Relaxed point defects in Ca4Bi2S7 (R-3m)

Each is one defect in a periodic cell, named by the atoms that it adds and removes. Nearby atoms may have rearranged, and its site needn't be the most stable one. Unless it was free, the lattice is the bulk crystal's, which may come from another functional.

One S vacancy (Bi14Ca28S48), relaxed in HSE06+D3(BJ):
90
Lattice="7.9395 6.8758 0 -17.8638 -3.4379 0 3.9697 -2.2919 22.0495" pbc="T T T"
S -11.91 -0.002 0.011
S -7.939 0.001 0.009
S -3.97 -0.001 0.009
S 0 0 0.01
S -5.953 3.438 0.011
S -1.986 3.439 0.01
S 1.984 3.438 0.009
Ca -15.877 -2.291 1.629
Ca -11.909 -2.292 1.637
Ca -9.924 1.143 1.629
Ca -5.951 1.145 1.632
Ca -1.987 1.147 1.629
Ca -0.001 4.588 1.631
Ca 3.967 4.581 1.631
S -5.955 -1.146 3.249
S -7.935 2.289 3.247
S 0 2.296 3.246
S 5.951 5.727 3.246
S -13.898 -1.149 3.254
S -9.924 -1.141 3.255
S -3.965 2.289 3.255
Ca 0 0 4.836
Ca -11.917 0.003 4.877
Ca -7.935 0 4.878
Ca -3.971 -0.005 4.877
Ca -5.954 3.43 4.878
Ca -1.978 3.442 4.878
Ca 1.983 3.441 4.877
S -11.908 -2.293 6.45
S -7.931 -2.295 6.476
S -5.958 1.141 6.478
S -1.956 1.13 6.477
S 1.956 1.131 6.475
S -9.926 1.179 6.475
S 3.967 4.589 6.475
Bi -5.953 -1.146 8.323
Bi 0.004 2.136 8.349
Bi -8.075 2.366 8.349
Bi -9.903 -1.183 8.353
Bi -1.85 -1.067 8.352
Bi -4.011 2.291 8.352
Bi 3.991 2.327 8.352
S -13.941 -3.433 9.725
S -7.955 0.033 9.717
S -3.935 -0.005 9.717
S -1.965 3.396 9.725
S 1.964 3.408 9.716
S 5.983 3.477 9.725
S -11.909 -2.291 12.301
S -7.939 -2.287 12.311
S -3.973 -2.292 12.311
S -5.952 1.145 12.311
S -1.957 1.129 12.293
S 1.955 1.132 12.294
S 7.94 4.617 12.294
Bi -9.923 -1.146 13.71
Bi -5.955 -1.145 13.728
Bi -1.982 -1.144 13.722
Bi 1.981 -1.144 13.721
Bi -3.971 2.29 13.709
Bi 0 2.289 13.721
Bi 3.968 2.294 13.709
S -9.927 -3.423 15.592
S -7.946 -0.003 15.6
S -3.97 0.008 15.6
S 0 0.001 15.603
S 3.983 -0.005 15.592
S 1.99 3.435 15.6
S 5.942 3.43 15.592
Ca -7.938 -2.292 17.201
Ca -3.97 -2.29 17.201
Ca -0.005 -2.295 17.2
Ca -5.956 1.146 17.201
Ca 1.99 1.144 17.2
Ca 5.954 1.146 17.201
Ca -1.986 1.152 17.2
S -11.91 -4.583 18.82
S -5.955 -1.146 18.82
S -1.985 -1.144 18.817
S 1.984 -1.147 18.818
S 0.001 2.292 18.817
S 3.97 2.292 18.82
S 7.939 2.292 18.82
Ca -9.924 -3.438 20.441
Ca -5.955 -3.438 20.441
Ca -3.969 0.001 20.441
Ca 0 0 20.44
Ca 3.969 0 20.441
Ca 5.954 3.438 20.44
Ca 9.924 3.437 20.441
